Relaxed point defects in MnHf2SrS6 (C2/m)

Each is one defect in a periodic cell, named by the atoms that it adds and removes. Nearby atoms may have rearranged, and its site needn't be the most stable one. Unless it was free, the lattice is the bulk crystal's, which may come from another functional.

One S vacancy (Hf12Mn6S35Sr6), relaxed in r2SCAN:
59
Lattice="-5.4837 -5.5129 7.0594 12.8036 0 -0.0149 11.4388 5.5129 14.0928" pbc="T T T"
S 1 0.002 1.442
S 7.401 -0.009 1.428
Sr 5.246 0.002 3.51
Sr 11.665 0.029 3.512
S 3.029 -3.621 5.617
S 9.415 -3.64 5.611
S -0.181 -1.874 5.611
S 6.224 -1.843 5.624
S 9.516 0.01 5.583
S 3.098 0.068 5.584
S 12.684 1.893 5.611
S 6.126 1.951 5.589
Mn 4.118 -5.498 7.046
Hf 0.917 -3.678 7.029
Hf 7.3 -3.67 7.045
Hf 4.098 -1.781 7.04
Hf 10.512 -1.835 7.017
Mn 7.306 0.027 7.028
Mn 13.734 0.014 7.027
Hf 10.572 1.837 7.027
Hf 16.89 1.872 7.093
S 8.401 1.851 8.447
S -1.196 -3.645 8.46
S 5.198 -3.621 8.458
S 1.996 -1.875 8.463
S 8.41 -1.866 8.465
S 5.089 0.033 8.504
S 11.534 -0.013 8.483
S 14.799 1.857 8.527
Sr 2.948 -0.027 10.583
Sr 9.424 -0.004 10.55
S 7.348 -0.069 12.645
S 13.601 -0.01 12.646
S 19.964 3.619 12.646
S 3.957 -1.878 12.677
S 10.386 1.795 12.695
S 16.754 1.849 12.652
S 13.546 3.634 12.662
Hf 1.842 -1.849 14.096
Mn 5.05 -0.02 14.086
Hf 8.247 1.829 14.091
Hf 14.636 1.812 14.071
Hf 11.442 3.67 14.095
Hf 17.839 3.672 14.068
Mn 14.638 5.507 14.081
Hf 8.263 -1.844 14.207
Mn 11.401 -0.014 14.214
S 12.513 -1.842 15.509
S 15.651 -0.01 15.529
S 18.936 1.842 15.48
S 12.536 1.868 15.526
S 9.333 3.637 15.513
S 15.737 3.629 15.496
S 6.138 -1.899 15.552
S 9.257 0.006 15.587
Sr 7.087 0.007 17.638
Sr 13.531 0.009 17.623
S 11.36 -0.011 19.673
S 17.748 -0.01 19.684
